Relaxed structures: R-3m Bi(01-15) on P4/nmm BaHCl(001)

4 cells of Bi(01-15) on 7 of BaHCl(001), with [3-411] along [120]; the film is strained by +1.1% and −4.8% in the plane and +2.3% along its normal. The learned potential PET-MAD placed the film on the substrate, for up to three pairs of terminations. DFT then relaxed up to 6 Å on each side of the interface, with the rest of the substrate held and the rest of the film rigid, and the same atoms of each slab alone.

The interface (Ba42Bi48Cl42H42), relaxed in r2SCAN+rVV10:
174
Lattice="4.369 8.7381 0 -13.1071 4.369 0 0 0 46.08" pbc="T T F"
Cl -10.922 4.371 6.545
Cl -6.553 4.371 6.545
Cl -2.184 4.371 6.545
Cl 2.185 4.371 6.545
Cl -6.553 8.74 6.545
Cl -2.184 8.74 6.545
Cl 2.185 8.74 6.545
Ba -4.367 2.184 7.583
Ba 0.002 2.184 7.583
Ba -8.736 6.553 7.583
Ba -4.367 6.553 7.583
Ba 0.002 6.553 7.583
Ba -8.736 10.922 7.583
Ba -4.367 10.922 7.583
H -2.189 2.182 9.077
H -8.739 4.366 9.077
H -4.37 4.366 9.077
H -0.001 4.366 9.077
H -10.927 6.551 9.077
H -6.558 6.551 9.077
H -2.189 6.551 9.077
H 2.18 6.551 9.077
H -8.739 8.735 9.077
H -4.37 8.735 9.077
H -0.001 8.735 9.077
H 4.368 8.735 9.077
H -6.558 10.921 9.077
H -2.189 10.921 9.077
Ba -10.926 4.371 10.564
Ba -6.557 4.371 10.564
Ba -2.188 4.371 10.564
Ba 2.181 4.371 10.564
Ba -6.557 8.74 10.564
Ba -2.188 8.74 10.564
Ba 2.181 8.74 10.564
Cl -4.369 2.184 11.557
Cl 0 2.184 11.557
Cl -8.738 6.554 11.557
Cl -4.369 6.554 11.557
Cl 0 6.554 11.557
Cl -8.738 10.923 11.557
Cl -4.369 10.923 11.557
Cl -10.923 4.369 13.759
Cl -6.554 4.369 13.759
Cl -2.185 4.369 13.759
Cl 2.185 4.369 13.759
Cl -6.554 8.738 13.759
Cl -2.185 8.738 13.759
Cl 2.184 8.738 13.759
Ba -4.369 2.184 14.755
Ba 0 2.184 14.755
Ba -8.738 6.554 14.755
Ba -4.369 6.554 14.755
Ba 0 6.554 14.755
Ba -8.738 10.923 14.755
Ba -4.369 10.923 14.755
H 0 0 16.252
H -6.554 2.185 16.252
H -2.185 2.184 16.252
H -8.738 4.369 16.252
H -4.369 4.369 16.252
H 0 4.369 16.252
H -10.923 6.554 16.252
H -6.554 6.554 16.252
H -2.185 6.554 16.252
H 2.184 6.554 16.252
H -8.738 8.738 16.252
H -4.369 8.738 16.252
H 0 8.738 16.252
H -6.554 10.923 16.252
Ba -10.923 4.369 17.749
Ba -6.554 4.369 17.749
Ba -2.185 4.369 17.749
Ba 2.185 4.369 17.749
Ba -6.554 8.738 17.749
Ba -2.185 8.738 17.749
Ba 2.184 8.738 17.749
Cl -4.369 2.184 18.744
Cl 0 2.184 18.744
Cl -8.738 6.554 18.744
Cl -4.369 6.554 18.744
Cl 0 6.554 18.744
Cl -8.738 10.923 18.744
Cl -4.369 10.923 18.744
Cl -10.923 4.369 20.947
Cl -6.554 4.369 20.947
Cl -2.185 4.369 20.947
Cl 2.185 4.369 20.947
Cl -6.554 8.738 20.947
Cl -2.185 8.738 20.947
Cl 2.184 8.738 20.947
Ba -4.372 2.186 21.925
Ba 0.003 2.18 21.916
Ba -8.74 6.551 21.923
Ba -4.377 6.555 21.925
Ba -0.005 6.554 21.939
Ba -8.744 10.923 21.961
Ba -4.376 10.925 21.954
H 0.005 0.029 23.426
H -6.545 2.192 23.423
H -2.179 2.181 23.415
H -0.003 4.349 23.422
H -8.742 4.39 23.439
H -4.378 4.371 23.429
H -10.923 6.54 23.434
H -6.561 6.552 23.436
H -2.204 6.555 23.417
H 2.161 6.552 23.416
H -8.745 8.708 23.428
H -4.384 8.721 23.422
H -0.006 8.751 23.413
H -6.56 10.927 23.43
Ba 2.167 4.346 24.907
Ba -10.927 4.386 24.933
Ba -6.55 4.376 24.917
Ba -2.188 4.356 24.885
Ba -6.57 8.725 24.922
Ba -2.192 8.74 24.896
Ba 2.177 8.757 24.902
Cl -0.033 6.582 25.834
Cl -8.792 10.932 25.756
Cl -4.385 10.899 25.807
Cl -4.362 2.153 25.931
Cl -0.001 2.168 26.008
Cl -8.733 6.554 26.017
Cl -4.37 6.573 25.958
Bi -6.812 3.238 28.664
Bi -2.47 4.338 28.679
Bi 1.913 5.376 28.688
Bi -6.8 10.815 28.678
Bi -9.456 4.503 29.423
Bi 3.669 7.762 29.392
Bi -5.088 5.614 29.493
Bi -0.709 6.686 29.458
Bi 0.67 1.932 30.45
Bi -8.075 7.408 30.458
Bi -3.705 8.526 30.469
Bi 0.671 9.598 30.461
Bi -1.962 3.151 31.372
Bi -10.714 8.591 31.398
Bi -6.346 9.694 31.419
Bi -1.959 10.815 31.387
Bi -9.313 3.79 32.431
Bi -9.316 11.441 32.403
Bi -4.932 4.881 32.48
Bi -0.567 5.974 32.451
Bi -11.975 5.103 33.177
Bi -7.604 6.199 33.184
Bi -3.222 7.308 33.183
Bi 1.142 8.393 33.179
Bi -1.665 2.344 34.739
Bi -10.403 7.805 34.739
Bi -6.034 8.898 34.739
Bi -1.665 9.99 34.739
Bi -4.314 3.635 35.577
Bi 0.055 4.727 35.577
Bi -8.684 10.188 35.577
Bi -4.314 11.281 35.577
Bi -11.652 4.275 36.747
Bi -7.283 5.367 36.747
Bi -2.914 6.459 36.747
Bi 1.455 7.551 36.747
Bi -1.196 1.187 37.489
Bi -9.934 6.648 37.489
Bi -5.565 7.74 37.489
Bi -1.196 8.832 37.489
Bi -4.174 2.971 38.708
Bi 0.195 4.063 38.708
Bi -8.543 9.525 38.708
Bi -4.174 10.617 38.708
Bi -6.799 4.245 39.517
Bi -2.429 5.337 39.517
Bi 1.94 6.429 39.517
Bi -6.798 11.891 39.517

The strained slab of R-3m Bi(01-15) alone (Bi48), relaxed in r2SCAN+rVV10:
48
Lattice="4.369 8.7381 0 -13.1071 4.369 0 0 0 25.6" pbc="T T F"
Bi -6.843 3.25 7.371
Bi -2.475 4.342 7.371
Bi 1.894 5.434 7.371
Bi -6.844 10.895 7.371
Bi -9.466 4.493 8.252
Bi -5.097 5.586 8.252
Bi -0.728 6.678 8.252
Bi 3.641 7.77 8.252
Bi 0.655 1.963 9.236
Bi -8.083 7.424 9.236
Bi -3.714 8.517 9.236
Bi 0.655 9.609 9.236
Bi -1.993 3.187 10.105
Bi -10.731 8.649 10.105
Bi -6.362 9.741 10.105
Bi -1.992 10.833 10.105
Bi -9.312 3.794 11.265
Bi -4.943 4.886 11.265
Bi -0.574 5.978 11.265
Bi -9.312 11.44 11.265
Bi -11.976 5.139 11.96
Bi -7.607 6.231 11.96
Bi -3.238 7.324 11.96
Bi 1.131 8.415 11.96
Bi -1.642 2.395 13.524
Bi -10.38 7.856 13.524
Bi -6.011 8.948 13.524
Bi -1.642 10.041 13.524
Bi -4.291 3.686 14.363
Bi 0.078 4.778 14.363
Bi -8.66 10.239 14.363
Bi -4.291 11.332 14.363
Bi -11.629 4.325 15.532
Bi -7.26 5.418 15.532
Bi -2.891 6.51 15.532
Bi 1.478 7.602 15.532
Bi -1.173 1.237 16.275
Bi -9.911 6.699 16.275
Bi -5.542 7.791 16.275
Bi -1.173 8.883 16.275
Bi -4.151 3.022 17.494
Bi 0.218 4.114 17.494
Bi -8.52 9.576 17.494
Bi -4.151 10.668 17.494
Bi -6.775 4.296 18.302
Bi -2.406 5.388 18.302
Bi 1.963 6.48 18.302
Bi -6.775 11.942 18.302
